Relaxed point defects in Li2ZnSiTeSe3 (Pmn21)

Each is one defect in a periodic cell, named by the atoms that it adds and removes. Nearby atoms may have rearranged, and its site needn't be the most stable one. Unless it was free, the lattice is the bulk crystal's, which may come from another functional.

Te in place of one Li atom (Li11Se18Si6Te7Zn6, charge -2, atomic moments summing to 0.5 μB), loosely relaxed in r2SCAN+rVV10:
48
Lattice="0 7.1636 -6.7595 7.8129 0 -6.7595 -7.8129 -7.1636 -6.7595" pbc="T T T"
Se -0.205 0.79 -17.752
Si -0.128 -1.292 -16.944
Te 0.036 -1.345 -14.446
Se 2.082 2.283 -14.352
Se -3.819 -0.989 -14.345
Si -3.893 1.165 -13.599
Si 3.913 1.2 -13.566
Li 2.285 -2.502 -13.461
Zn 0.03 1.1 -13.481
Zn 0.08 -6.059 -13.416
Li -2.073 -2.479 -13.263
Li 5.791 4.684 -13.328
Se 2.485 -1.451 -11.239
Te -4.265 1.485 -11.158
Se -0.314 0.956 -11.055
Te 3.99 1.483 -11.054
Te -3.921 -5.976 -11.047
Te 0.826 -3.497 -10.919
Se -6.068 -2.372 -10.903
Se 1.952 4.695 -10.883
Se -2.49 -2.28 -10.833
Se 5.86 4.643 -10.817
Si -0.423 -1.336 -10.346
Li -6.053 -4.749 -10.127
Zn -4.25 -0.841 -10.104
Li -1.819 -4.599 -10.047
Zn 4.371 -0.928 -9.952
Li 1.602 2.205 -10.047
Li -2.017 2.41 -10.035
Zn 3.908 5.964 -10.046
Li 6.188 2.333 -9.895
Te 0.001 -1.348 -7.791
Se -5.746 -4.888 -7.674
Se -3.83 -0.879 -7.687
Te 0.101 5.869 -7.712
Se -2.047 -4.82 -7.534
Se 4.008 -1.003 -7.54
Se 2.074 2.266 -7.5
Se -2.013 2.352 -7.513
Se 5.792 2.313 -7.439
Zn -0.023 0.998 -6.78
Si 3.941 1.122 -6.772
Li 2.138 -2.524 -6.694
Li -2.135 -2.423 -6.626
Li 2.226 4.67 -6.622
Se 0.033 0.865 -4.278
Se -1.709 -2.359 -4.122
Si 0.148 -1.247 -3.455

Te in place of one Zn atom (Li12Se18Si6Te7Zn5, charge +1, atomic moments summing to 0.6 μB), loosely relaxed in r2SCAN+rVV10:
48
Lattice="0 7.1636 -6.7595 7.8129 0 -6.7595 -7.8129 -7.1636 -6.7595" pbc="T T T"
Se -0.038 0.769 -17.823
Si 0.007 -1.28 -16.955
Li 1.655 2.275 -16.759
Te 0.013 -1.573 -14.424
Se -3.957 -0.923 -14.446
Te 0.014 -4.878 -14.336
Se 2.028 2.215 -14.262
Se -1.684 2.125 -14.208
Si -3.663 1.159 -13.64
Si 3.944 1.153 -13.639
Zn 0.204 0.831 -13.352
Li 5.781 4.95 -13.435
Li -2.303 -2.353 -13.286
Li 2.313 -2.305 -13.257
Li 2.153 4.609 -13.31
Te -3.897 -5.923 -11.197
Te -3.94 1.19 -11.157
Te 3.958 1.194 -11.143
Se -1.861 -2.479 -10.854
Se -5.938 -2.413 -10.929
Se 0.026 0.79 -10.929
Se 5.953 4.76 -10.928
Se 1.873 -2.498 -10.829
Se 1.834 4.801 -10.783
Si 0.006 -1.34 -10.156
Zn 3.936 6.012 -10.15
Li -6.12 -4.739 -10.054
Zn -3.899 -1.21 -10.116
Zn 3.859 -1.173 -10.093
Li -1.768 2.364 -10.053
Li 6.131 2.414 -10.099
Li -1.681 -4.85 -9.961
Li 1.783 2.378 -10.03
Se -5.004 -4.417 -7.782
Se 5.068 2.698 -7.823
Te -0.018 6.587 -7.78
Te -0.014 -1.406 -7.671
Se -3.782 -0.957 -7.655
Se 3.815 -0.933 -7.636
Se -2.11 2.443 -7.563
Se 1.729 2.352 -7.529
Zn -0.213 1.028 -6.907
Si 3.615 1.207 -6.92
Li 1.977 4.84 -6.695
Li -2.143 -2.654 -6.584
Se 0.02 0.95 -4.479
Se -1.84 -2.359 -4.024
Si -0.007 -1.082 -3.508

Te in place of one Si atom (Li12Se18Si5Te7Zn6, charge +2), loosely relaxed in r2SCAN+rVV10:
48
Lattice="0 7.1636 -6.7595 7.8129 0 -6.7595 -7.8129 -7.1636 -6.7595" pbc="T T T"
Se 0.255 0.876 -17.855
Si 0.1 -1.188 -16.919
Li 1.724 2.162 -16.419
Te 0.031 -1.194 -14.394
Se -3.908 -0.948 -14.383
Se 1.925 2.42 -14.047
Si -3.933 1.214 -13.828
Zn -0.058 -6.194 -13.578
Li -2.108 -2.519 -13.556
Si 3.752 1.131 -13.489
Zn -0.224 1.255 -13.55
Li 2.205 -2.516 -13.449
Li 5.656 4.793 -13.248
Te -3.839 -5.842 -11.221
Te -3.573 1.53 -11.217
Se -0.989 1.193 -11.11
Se -1.887 -2.407 -11.001
Te 3.443 0.986 -11.017
Se 2.411 -3.037 -10.931
Se -5.843 -2.327 -10.873
Se 2.013 4.965 -10.932
Se 6.036 4.849 -10.8
Te 0.343 -1.215 -10.471
Li -1.602 -4.822 -10.304
Zn -3.858 -1.045 -10.158
Li 5.758 2.318 -10.177
Li -5.98 -4.717 -10.083
Zn 4.108 -1.357 -10.131
Li 1.524 2.654 -10.096
Zn 4.034 6.16 -10.094
Li -1.734 3.143 -9.475
Se -2.156 -4.753 -7.82
Te -0.01 5.743 -7.806
Te 0.002 -1.325 -7.726
Se 3.952 -1.029 -7.689
Se -3.957 -0.892 -7.726
Se 5.773 2.253 -7.65
Se -5.859 -4.874 -7.566
Se 2.018 2.303 -7.606
Se -2.174 2.345 -7.188
Si 3.909 1.12 -6.955
Li -2.251 -2.444 -6.843
Zn 0.025 1.104 -6.709
Li 2.203 -2.356 -6.635
Li 2.153 4.669 -6.643
Se -1.644 -2.212 -4.4
Se -0.022 1.064 -4.249
Si 0.135 -1.07 -3.524

Te in place of one Si atom (Li12Se18Si5Te7Zn6, charge +1, atomic moments summing to 0.6 μB), relaxed in r2SCAN+rVV10:
48
Lattice="0 7.1636 -6.7595 7.8129 0 -6.7595 -7.8129 -7.1636 -6.7595" pbc="T T T"
Se 0.149 0.923 -17.802
Si 0.039 -1.171 -16.917
Li 1.798 2.224 -16.538
Te -0.003 -1.24 -14.394
Se -3.928 -0.941 -14.397
Se 1.964 2.387 -14.123
Si -3.918 1.207 -13.76
Zn -0.027 -6.159 -13.529
Li -2.174 -2.516 -13.502
Zn -0.159 1.204 -13.497
Si 3.823 1.163 -13.52
Li 2.208 -2.486 -13.41
Li 5.684 4.768 -13.302
Te -3.885 -5.906 -11.2
Te -3.629 1.441 -11.196
Se -0.821 1.117 -11.071
Se -2.132 -2.501 -11.006
Te 3.639 1.179 -11.034
Se 2.491 -2.884 -10.907
Se -5.92 -2.297 -10.881
Se 1.964 4.858 -10.914
Se 5.993 4.843 -10.827
Te 0.357 -1.233 -10.475
Li -1.713 -4.804 -10.219
Zn -3.892 -1.057 -10.158
Li 1.424 2.473 -10.16
Li -5.972 -4.679 -10.056
Zn 4.117 -1.194 -10.128
Li 5.908 2.37 -10.125
Zn 3.962 6.087 -10.105
Li -1.868 3.065 -9.661
Te 0.01 5.796 -7.796
Se -2.117 -4.782 -7.742
Te 0.01 -1.338 -7.726
Se 3.954 -1.013 -7.68
Se -3.956 -0.89 -7.699
Se 2.047 2.307 -7.63
Se 5.788 2.264 -7.609
Se -5.832 -4.849 -7.541
Se -2.104 2.348 -7.323
Si 3.919 1.126 -6.932
Li -2.245 -2.444 -6.84
Zn 0.057 1.097 -6.745
Li 2.202 -2.393 -6.635
Li 2.155 4.67 -6.637
Se -1.668 -2.157 -4.392
Se 0.04 1.056 -4.273
Si 0.14 -1.078 -3.525

Li in place of one Se atom (Li13Se17Si6Te6Zn6, charge +1), relaxed in r2SCAN+rVV10:
48
Lattice="0 7.1636 -6.7595 7.8129 0 -6.7595 -7.8129 -7.1636 -6.7595" pbc="T T T"
Li -1.351 0.127 -18.867
Si 0.184 -0.857 -16.945
Li 1.26 2.078 -16.809
Te 0.083 -1.396 -14.452
Se -3.844 -0.945 -14.407
Se 2.089 2.261 -14.327
Se -1.885 2.262 -14.183
Si 3.948 1.122 -13.595
Si -3.814 1.17 -13.627
Li -2.085 -2.388 -13.386
Zn 0.17 0.934 -13.396
Li 2.203 4.636 -13.399
Li 5.74 4.66 -13.396
Li 2.226 -2.392 -13.285
Te -3.675 -5.961 -11.185
Te -4.143 1.42 -11.152
Te 3.926 1.201 -11.098
Se -5.857 -2.258 -10.886
Se -1.872 -2.157 -10.922
Se 0.003 0.979 -10.941
Se 1.902 4.8 -10.861
Se 6.091 4.949 -10.917
Se 1.803 -2.464 -10.796
Li -5.848 -4.66 -10.277
Li 6.025 2.535 -10.158
Zn 3.869 -1.197 -10.118
Si 0.033 -1.141 -10.15
Zn -3.907 -0.952 -10.111
Zn 3.975 5.977 -10.102
Li -1.864 2.359 -10.015
Li 1.799 2.413 -10
Li -2.564 -4.077 -9.615
Zn -7.615 -5.806 -7.798
Se -5.497 -4.647 -7.76
Te 0.067 -1.297 -7.648
Se -3.813 -0.985 -7.632
Se 3.981 -0.984 -7.636
Se 5.771 2.416 -7.598
Te 0.109 5.955 -7.646
Se -1.998 2.309 -7.489
Se 2.064 2.352 -7.48
Si 3.929 1.152 -6.931
Zn 0.022 1.085 -6.675
Li -2.059 -2.486 -6.575
Li 2.271 4.749 -6.582
Se -1.815 -2.368 -4.068
Se 0.075 0.956 -4.136
Si 0.039 -1.212 -3.418

Li in place of one Se atom (Li13Se17Si6Te6Zn6, charge +3), loosely relaxed in r2SCAN+rVV10:
48
Lattice="0 7.1636 -6.7595 7.8129 0 -6.7595 -7.8129 -7.1636 -6.7595" pbc="T T T"
Se -0.079 0.915 -17.766
Si -0.015 -1.22 -17.059
Te 0.146 -1.412 -14.538
Se -3.723 -0.787 -14.363
Zn -1.294 0.421 -13.565
Si -4.102 1.334 -13.613
Zn -0.06 -6.153 -13.47
Li -2.064 -2.554 -13.373
Li 5.667 4.815 -13.402
Li 2.186 -2.623 -13.108
Li 1.925 0.342 -12.968
Te 4.155 1.251 -11.528
Se -0.065 0.95 -11.356
Te -3.946 -5.813 -11.169
Te -3.947 1.391 -11.106
Se -5.992 -2.368 -11.035
Se -1.927 -2.29 -10.865
Se 5.911 4.821 -10.905
Se 1.92 4.88 -10.938
Se 1.801 -2.189 -10.616
Li 1.617 -4.662 -10.269
Zn -4.039 -1.081 -10.294
Si -0.147 -1.034 -10.254
Li -1.682 2.547 -10.242
Li 1.728 2.462 -10.208
Li -1.822 -4.716 -10.107
Zn 4.055 -0.937 -10.113
Zn 3.959 6.153 -10.14
Li -6.03 -4.649 -10.002
Li 6.042 2.461 -10.025
Se -4.178 -0.747 -7.825
Te 0.074 5.85 -7.788
Te -0.3 -0.903 -7.655
Se 3.909 -0.896 -7.689
Se -1.71 2.525 -7.727
Se 2.283 2.473 -7.733
Se -2.258 -4.706 -7.63
Se 5.869 2.325 -7.561
Se -5.97 -4.768 -7.513
Si -2.55 0.577 -6.978
Si 4.011 1.225 -6.888
Li 2.296 4.809 -6.753
Li -2.361 -2.428 -6.691
Zn 0.369 1.544 -6.652
Li 2.007 -1.961 -6.592
Se 0.059 1.057 -4.257
Se -1.823 -2.237 -4.231
Si 0.059 -1.097 -3.517

Li in place of one Se atom (Li13Se17Si6Te6Zn6, charge -1), relaxed in r2SCAN+rVV10:
48
Lattice="0 7.1636 -6.7595 7.8129 0 -6.7595 -7.8129 -7.1636 -6.7595" pbc="T T T"
Li 1.396 1.694 -16.856
Si 0.174 -0.84 -16.802
Se -3.876 -0.973 -14.449
Se -1.813 2.125 -14.405
Te 0.021 -1.66 -14.349
Se 1.956 2.162 -14.342
Si -3.779 1.169 -13.718
Si 3.854 1.111 -13.623
Li 5.838 4.722 -13.538
Zn 0.044 0.744 -13.436
Li 2.121 4.596 -13.429
Li -2.242 -2.521 -13.326
Li 2.282 -2.403 -13.221
Zn 0.437 -5.248 -12.632
Te -3.853 -5.797 -11.19
Te -3.982 1.284 -11.194
Te 3.901 1.26 -11.123
Se -0.031 0.884 -10.97
Se 6.066 5.158 -11.012
Se -5.941 -2.29 -10.917
Se 1.84 4.882 -10.892
Se -1.86 -2.376 -10.827
Se 1.862 -2.482 -10.732
Li -1.441 -4.849 -10.366
Si 0.013 -1.233 -10.154
Li 6.011 2.673 -10.174
Zn 3.917 6.107 -10.157
Li -6.012 -4.635 -10.052
Zn -3.917 -1.133 -10.145
Zn 3.87 -1.129 -10.059
Li -1.834 2.423 -10.053
Li 1.727 2.462 -10.078
Te -0.017 -1.311 -7.654
Se 5.469 2.398 -7.694
Te 0.081 6.21 -7.702
Se -5.448 -4.63 -7.632
Se -3.852 -1 -7.641
Se 3.856 -0.932 -7.575
Se -2.133 2.334 -7.545
Se 1.781 2.383 -7.548
Si 3.685 1.276 -6.961
Li -2.119 -2.638 -6.688
Zn -0.143 1.08 -6.7
Li 2.077 4.792 -6.664
Li 6.134 0.241 -5.97
Se -0.001 1.032 -4.258
Se -1.852 -2.303 -4.109
Si -0.012 -1.087 -3.407

Li in place of one Se atom (Li13Se17Si6Te6Zn6, charge -3), loosely relaxed in r2SCAN+rVV10:
48
Lattice="0 7.1636 -6.7595 7.8129 0 -6.7595 -7.8129 -7.1636 -6.7595" pbc="T T T"
Se 0.108 0.886 -17.872
Si 0.125 -1.232 -17.038
Li 1.833 2.136 -16.214
Te 0.052 -1.109 -14.564
Se -3.926 -1.008 -14.425
Si 3.763 1.267 -13.988
Zn 0.351 1.622 -13.664
Zn -0.013 -6.265 -13.634
Si -4 1.136 -13.64
Li 5.696 4.679 -13.587
Li -2.03 -2.377 -13.438
Li 1.959 3.69 -13.38
Li 2.097 -2.441 -13.322
Te 3.908 1.089 -11.384
Te -3.84 -5.922 -11.173
Se 0.048 0.771 -11.078
Te -3.936 1.155 -11.124
Se 2.494 4.495 -11.056
Se -5.886 -2.458 -11.016
Se 6.106 4.832 -11.038
Se -1.878 -2.459 -10.888
Se 1.719 -2.6 -10.712
Zn 3.659 -1.182 -10.179
Li -1.711 2.295 -10.169
Li 5.922 2.423 -10.221
Li -6.036 -4.787 -10.053
Si -0.062 -1.26 -10.088
Zn -3.914 -1.25 -10.141
Li 1.88 2.266 -10.142
Zn 4.119 5.949 -10.131
Li -1.678 -4.836 -10.027
Te -0.049 5.785 -8.091
Se -3.909 -1.04 -7.733
Se 3.835 -0.927 -7.655
Se -1.932 2.278 -7.679
Se -2.224 -4.858 -7.58
Se 2.086 2.309 -7.604
Se 5.83 2.352 -7.626
Se -5.883 -4.873 -7.53
Te 0.007 -1.446 -7.506
Si 3.976 1.209 -6.948
Zn -0.053 1.112 -6.755
Li 2.017 4.72 -6.803
Li -2.29 -2.533 -6.616
Li 1.98 -0.601 -5.581
Se -0.008 1.041 -4.334
Se -2.34 -2.569 -4.15
Si -0.201 -1.398 -4.022

Li in place of one Se atom (Li13Se17Si6Te6Zn6, charge +2, atomic moments summing to 0.5 μB), loosely relaxed in r2SCAN+rVV10:
48
Lattice="0 7.1636 -6.7595 7.8129 0 -6.7595 -7.8129 -7.1636 -6.7595" pbc="T T T"
Se -0.099 0.977 -17.763
Si -0.013 -1.162 -17.059
Te 0.134 -1.358 -14.546
Se -3.759 -0.819 -14.377
Si -4.107 1.295 -13.618
Zn -0.08 -6.15 -13.472
Zn -1.163 0.557 -13.529
Li 2.335 -2.601 -13.421
Li -2.07 -2.501 -13.416
Li 5.746 4.746 -13.416
Li 1.946 0.106 -12.721
Se -0.116 0.956 -11.287
Te 3.9 1.474 -11.32
Te -3.971 -5.826 -11.175
Te -3.983 1.351 -11.113
Se -5.963 -2.319 -10.965
Se 1.906 -2.138 -10.955
Se 1.871 4.894 -10.96
Se -1.884 -2.314 -10.924
Se 5.931 4.85 -10.91
Li 1.622 -4.556 -10.373
Si -0.051 -1.108 -10.296
Zn -3.947 -1.082 -10.2
Li -1.786 2.54 -10.156
Li 1.615 2.522 -10.162
Li -6.106 -4.673 -10.073
Li -1.873 -4.707 -10.068
Zn 4.015 -0.842 -10.119
Zn 3.93 6.135 -10.144
Li 6.025 2.479 -10.02
Te -0.045 -1.143 -7.805
Te 0.09 5.858 -7.808
Se 4.003 -0.906 -7.69
Se -4.095 -0.741 -7.739
Se -1.773 2.43 -7.65
Se 2.233 2.452 -7.694
Se -5.97 -4.823 -7.564
Se -2.287 -4.665 -7.582
Se 5.852 2.351 -7.542
Si 3.992 1.218 -6.899
Zn 0.306 1.312 -6.819
Li -2.229 -2.281 -6.718
Li 2.271 4.792 -6.704
Li 2.137 -2.051 -6.631
Si -2.636 0.62 -6.59
Se -0.025 1.045 -4.343
Se -1.881 -2.218 -4.2
Si 0.012 -1.075 -3.541

Li in place of one Te atom (Li13Se18Si6Te5Zn6, charge -3), relaxed in r2SCAN+rVV10:
48
Lattice="0 7.1636 -6.7595 7.8129 0 -6.7595 -7.8129 -7.1636 -6.7595" pbc="T T T"
Se -0.174 0.987 -17.754
Si -0.07 -1.128 -16.985
Te -0.027 -0.994 -14.507
Se -4.158 -0.976 -14.359
Se 2.58 2.357 -14.41
Si -3.89 1.365 -13.9
Li -2.224 -2.363 -13.662
Si 4.262 1.054 -13.675
Zn 0.312 1.511 -13.731
Li 2.145 -2.399 -13.538
Zn -0.122 -6.099 -13.444
Li 5.398 4.389 -13.412
Li 1.415 4.457 -13.064
Se -0.174 1.135 -11.373
Te -4.107 1.403 -11.257
Se -2.021 -2.286 -11.181
Te 3.89 1.254 -11.158
Te -3.961 -5.946 -11.063
Se 1.76 -2.193 -11.022
Se -6.025 -2.315 -10.876
Se 5.882 4.79 -10.829
Se 1.747 4.702 -10.652
Zn -3.906 -0.966 -10.271
Si -0.282 -0.94 -10.279
Zn 3.834 -1.138 -10.143
Li -6.144 -4.732 -9.997
Li 1.526 -4.511 -9.979
Li 1.602 2.227 -10.015
Li -1.914 2.355 -10.015
Li 5.993 2.362 -9.993
Zn 3.801 6.008 -9.994
Li -1.9 -4.492 -9.766
Li 1.162 -1.582 -8.458
Se -0.431 -3.593 -7.96
Se -3.634 -1.082 -7.726
Se 3.629 -1.095 -7.6
Se -6.062 -4.82 -7.527
Se -1.625 2.07 -7.452
Se 1.916 2.152 -7.479
Se 5.632 2.225 -7.523
Te -0.255 5.77 -7.524
Si 3.779 1.084 -6.822
Li -1.499 -1.876 -6.633
Zn 0.257 0.088 -6.65
Li 1.995 4.583 -6.649
Se -1.92 -2.368 -4.099
Se -0.052 0.859 -4.059
Si -0.108 -1.22 -3.251

Li in place of one Te atom (Li13Se18Si6Te5Zn6, charge -2, atomic moments summing to 0.5 μB), relaxed in r2SCAN+rVV10:
48
Lattice="0 7.1636 -6.7595 7.8129 0 -6.7595 -7.8129 -7.1636 -6.7595" pbc="T T T"
Se -0.174 1.011 -17.722
Si -0.043 -1.124 -17.005
Li 1.692 2.528 -16.921
Te -0.049 -1.126 -14.502
Se 2.429 2.265 -14.493
Se -4.135 -1.005 -14.421
Si -3.913 1.337 -14.032
Zn 0.136 1.316 -13.764
Si 4.163 1.058 -13.715
Li -2.251 -2.353 -13.506
Li 2.164 -2.439 -13.482
Li 5.398 4.531 -13.455
Zn -0.148 -6.039 -13.426
Li 1.157 3.412 -12.656
Te -4.011 1.38 -11.386
Se -0.054 1.122 -11.287
Te 3.924 1.311 -11.196
Te -3.931 -5.892 -11.054
Se -1.882 -2.247 -11.021
Se -5.984 -2.284 -10.889
Se 1.796 -2.202 -10.909
Se 5.931 4.801 -10.911
Se 1.782 4.769 -10.751
Zn -3.853 -0.955 -10.284
Li -1.88 2.389 -10.159
Li -6.168 -4.725 -10.076
Zn 3.842 -1.056 -10.107
Si -0.119 -0.928 -10.106
Zn 3.875 6.02 -10.057
Li 1.701 2.32 -9.959
Li 6.07 2.383 -10.036
Li -1.923 -4.489 -9.621
Li 1.222 -1.879 -8.114
Se -0.587 -3.638 -7.687
Se -3.647 -1.073 -7.728
Se -6.085 -4.821 -7.587
Se 3.609 -1.002 -7.598
Se -1.77 2.168 -7.584
Te -0.248 5.861 -7.604
Se 1.92 2.255 -7.468
Se 5.621 2.303 -7.537
Zn 0.102 0.554 -6.944
Si 3.793 1.143 -6.804
Li 1.961 4.701 -6.647
Li -1.542 -1.743 -6.543
Se -0.034 0.837 -4.288
Se -1.94 -2.322 -4.098
Si -0.086 -1.198 -3.338

Li in place of one Si atom (Li13Se18Si5Te6Zn6, charge -3), relaxed in r2SCAN+rVV10:
48
Lattice="0 7.1636 -6.7595 7.8129 0 -6.7595 -7.8129 -7.1636 -6.7595" pbc="T T T"
Se -0.041 0.998 -17.761
Si -0.032 -1.126 -16.946
Li 1.81 2.571 -16.874
Te 0.005 -1.1 -14.466
Se -3.903 -0.939 -14.413
Se 2.134 2.456 -14.363
Si 3.922 1.195 -13.658
Si -3.926 1.191 -13.6
Zn -0.003 -6.075 -13.462
Li -2.115 -2.443 -13.47
Li 2.194 -2.408 -13.486
Zn 0.014 1.379 -13.398
Li 5.674 4.661 -13.425
Te -3.906 -5.931 -11.124
Se -2.069 -2.51 -11.083
Se 2.113 -2.415 -11.092
Te -3.956 1.204 -11.124
Se -0.041 1.157 -11.091
Te 3.917 1.327 -11.144
Se -6.033 -2.332 -10.886
Se 5.928 4.84 -10.877
Se 1.894 4.787 -10.831
Li -0.007 -1.209 -10.476
Zn -3.802 -1.217 -10.209
Zn 3.814 -1.109 -10.178
Li -6.03 -4.718 -10.065
Li 1.707 2.383 -10.063
Li 6.07 2.416 -10.087
Li -1.789 2.454 -10.114
Zn 3.874 6.048 -10.102
Li -1.842 -4.654 -10.05
Te -0.01 -1.477 -7.773
Se -3.869 -0.914 -7.704
Te 0.045 5.844 -7.658
Se -5.822 -4.851 -7.566
Se -2.165 -4.721 -7.563
Se 3.926 -0.977 -7.647
Se 5.777 2.29 -7.583
Se -1.971 2.28 -7.536
Se 2.046 2.274 -7.515
Si 3.915 1.133 -6.862
Zn 0.008 0.799 -6.771
Li 2.093 -2.372 -6.584
Li 2.229 4.661 -6.604
Li -2.124 -2.352 -6.545
Se 0.039 0.928 -4.236
Se -1.846 -2.272 -4.059
Si 0.032 -1.187 -3.417

Li in place of one Si atom (Li13Se18Si5Te6Zn6, charge -2, atomic moments summing to 0.6 μB), relaxed in r2SCAN+rVV10:
48
Lattice="0 7.1636 -6.7595 7.8129 0 -6.7595 -7.8129 -7.1636 -6.7595" pbc="T T T"
Se 0.011 0.985 -17.764
Si -0.016 -1.136 -16.945
Li 1.877 2.48 -16.886
Te 0.049 -1.125 -14.462
Se -3.88 -0.938 -14.416
Se 2.137 2.411 -14.392
Si -3.897 1.192 -13.618
Si 3.926 1.188 -13.631
Zn 0.004 -6.073 -13.463
Li -2.095 -2.468 -13.476
Zn 0.01 1.353 -13.465
Li 2.229 -2.424 -13.416
Li 5.614 4.709 -13.405
Te -3.905 -5.93 -11.121
Se -2.093 -2.535 -11.079
Te -3.836 1.196 -11.134
Se -0.041 1.19 -11.141
Te 3.856 1.293 -11.127
Se 2.069 -2.455 -10.993
Se -6.021 -2.338 -10.89
Se 5.937 4.843 -10.871
Se 1.876 4.807 -10.83
Li -0.062 -1.188 -10.626
Zn -3.837 -1.243 -10.214
Zn 3.815 -1.14 -10.152
Li -1.801 -4.688 -10.091
Li 6.02 2.416 -10.092
Zn 3.885 6.051 -10.106
Li -6.025 -4.717 -10.044
Li 1.673 2.427 -10.023
Li -1.732 2.514 -10.034
Te -0.033 -1.323 -7.923
Se -3.785 -0.937 -7.684
Te 0.014 5.848 -7.654
Se -2.13 -4.73 -7.612
Se 3.804 -0.991 -7.631
Se 5.765 2.257 -7.591
Se -5.8 -4.843 -7.54
Se -1.986 2.321 -7.487
Se 2.036 2.311 -7.5
Si 3.896 1.134 -6.853
Zn 0.017 0.91 -6.739
Li 1.968 -2.444 -6.568
Li 2.226 4.698 -6.609
Li -2.057 -2.423 -6.538
Se 0.021 0.951 -4.229
Se -1.845 -2.266 -4.069
Si 0.022 -1.164 -3.406

Zn in place of one Se atom (Li12Se17Si6Te6Zn7, charge +2), relaxed in r2SCAN+rVV10:
48
Lattice="0 7.1636 -6.7595 7.8129 0 -6.7595 -7.8129 -7.1636 -6.7595" pbc="T T T"
Zn 1.079 0.269 -18.32
Si -0.032 -1.311 -17.005
Te -0.06 -1.249 -14.518
Se -3.975 -0.959 -14.47
Zn -0.084 -5.821 -14.183
Se 2.005 2.359 -14.243
Si -3.964 1.17 -13.779
Si 3.886 1.194 -13.58
Li -2.192 -2.371 -13.454
Li 2.109 -2.344 -13.509
Zn -0.03 1.112 -13.48
Li 5.627 4.699 -13.409
Te -3.544 -6.044 -11.174
Te -4.281 1.155 -11.242
Se 1.811 -2.108 -11.052
Te 3.846 1.374 -11.096
Se -1.892 -2.283 -10.972
Se -0.237 1.04 -11.017
Se 5.945 4.703 -10.928
Se -5.907 -2.506 -10.841
Se 1.813 4.727 -10.816
Li -5.776 -4.941 -10.215
Si -0.074 -1.084 -10.234
Zn 3.889 5.931 -10.169
Zn 3.873 -0.984 -10.114
Li 6.077 2.363 -10.141
Zn -3.906 -1.218 -10.034
Li 1.625 2.346 -9.953
Li -1.967 2.474 -9.971
Li -1.759 -4.509 -9.917
Li 2.237 -4.095 -9.782
Se -5.758 -4.702 -7.689
Te -0.026 -1.341 -7.75
Se 3.882 -0.989 -7.664
Se 5.627 2.458 -7.663
Se -3.897 -0.927 -7.614
Te -0.023 5.962 -7.572
Se -2.094 -4.778 -7.462
Se -2.052 2.317 -7.499
Se 1.998 2.275 -7.451
Si 3.9 1.122 -6.883
Zn -0.031 1.018 -6.699
Li -2.168 -2.385 -6.552
Li 2.124 -2.425 -6.569
Li 2.154 4.643 -6.609
Se 0.077 0.9 -4.208
Se -1.898 -2.297 -4.043
Si 0.012 -1.205 -3.388

Zn in place of one Se atom (Li12Se17Si6Te6Zn7, charge -2), loosely relaxed in r2SCAN+rVV10:
48
Lattice="0 7.1636 -6.7595 7.8129 0 -6.7595 -7.8129 -7.1636 -6.7595" pbc="T T T"
Se -0.242 0.908 -17.926
Si 0.035 -1.137 -16.995
Zn 2.225 1.878 -14.712
Se -3.801 -1.085 -14.606
Te 0.195 -0.904 -14.534
Zn -0.011 1.819 -13.925
Zn 0.094 -6.147 -13.596
Li -1.948 -2.332 -13.56
Li 2.153 -2.521 -13.521
Si 4.059 1.08 -13.528
Si -3.799 1.006 -13.421
Li 5.772 4.683 -13.385
Se -0.231 1.139 -11.205
Se 1.821 4.694 -11.051
Se 1.737 -2.171 -11.023
Se -1.99 -2.111 -11
Te 3.915 1.26 -10.999
Se -5.871 -2.255 -10.888
Se 6.072 4.707 -10.894
Si -0.108 -0.949 -10.367
Te -4.381 1.628 -10.314
Li -1.984 -4.592 -10.223
Li 1.092 -4.408 -10.157
Zn 3.932 5.865 -10.22
Zn 3.883 -1.132 -10.09
Li 1.646 2.343 -10.095
Li -6.046 -4.693 -9.98
Li 6.074 2.349 -9.991
Zn -3.959 -0.887 -9.86
Li -1.903 2.414 -9.819
Te 0.077 -1.169 -7.862
Se -2.244 -4.67 -7.763
Te 0.109 5.744 -7.749
Se 3.941 -1.079 -7.615
Se 2.148 2.326 -7.573
Se -5.754 -4.932 -7.507
Se 5.83 2.267 -7.511
Se -3.673 -1.142 -7.421
Se -1.843 2.297 -7.333
Si 3.955 1.091 -6.877
Li 1.977 -2.714 -6.834
Zn 0.171 1.114 -6.671
Li 2.351 4.709 -6.66
Li -1.869 -2.539 -6.613
Te 3.809 1.131 -4.405
Se 0.021 0.865 -4.212
Se -1.874 -2.401 -4.106
Si 0.025 -1.279 -3.482

Zn in place of one Se atom (Li12Se17Si6Te6Zn7, charge -4), loosely relaxed in r2SCAN+rVV10:
48
Lattice="0 7.1636 -6.7595 7.8129 0 -6.7595 -7.8129 -7.1636 -6.7595" pbc="T T T"
Se 0.027 1 -17.66
Si 0.048 -1.165 -16.946
Li 1.611 2.292 -16.06
Se -4.033 -1.089 -14.817
Si 4.047 1.43 -14.605
Te 0.006 -1.118 -14.461
Zn 0.035 1.544 -13.622
Li -2.242 -2.233 -13.518
Si -4.045 0.933 -13.521
Zn 0.034 -5.963 -13.425
Li 5.591 4.744 -13.38
Li 2.116 -2.374 -13.277
Zn 2.324 2.253 -13.161
Se 2.21 4.279 -11.644
Te 3.922 1.139 -11.26
Se -0.029 0.838 -11.042
Se -1.934 -2.371 -10.926
Se -5.894 -2.31 -10.924
Se 6.114 4.747 -10.95
Se 1.734 -2.529 -10.662
Te -3.929 1.392 -10.496
Zn 3.845 5.671 -10.477
Zn 3.856 -1.161 -10.257
Si -0.106 -1.204 -10.135
Li 1.885 2.287 -10.09
Li -1.918 -4.798 -10.007
Li -6.048 -4.71 -9.986
Zn -3.914 -1.147 -10.001
Li 5.831 2.424 -9.954
Li -1.575 2.507 -9.989
Se 4.021 -0.81 -7.768
Te -0.084 -1.267 -7.624
Se -3.858 -0.933 -7.601
Te -0.109 5.997 -7.559
Se -2.239 -4.839 -7.527
Se -5.829 -4.739 -7.48
Se 2.034 2.391 -7.533
Se -1.698 2.471 -7.523
Se 5.774 2.484 -7.432
Li 2.231 -2.298 -7.189
Si 3.914 1.265 -6.879
Li 2.101 4.827 -6.724
Li -2.207 -2.518 -6.543
Zn 0.073 1.131 -6.536
Te 3.83 1.076 -4.404
Se -1.892 -2.348 -4.084
Se -0.108 1.127 -4.13
Si 0.155 -1.164 -3.441
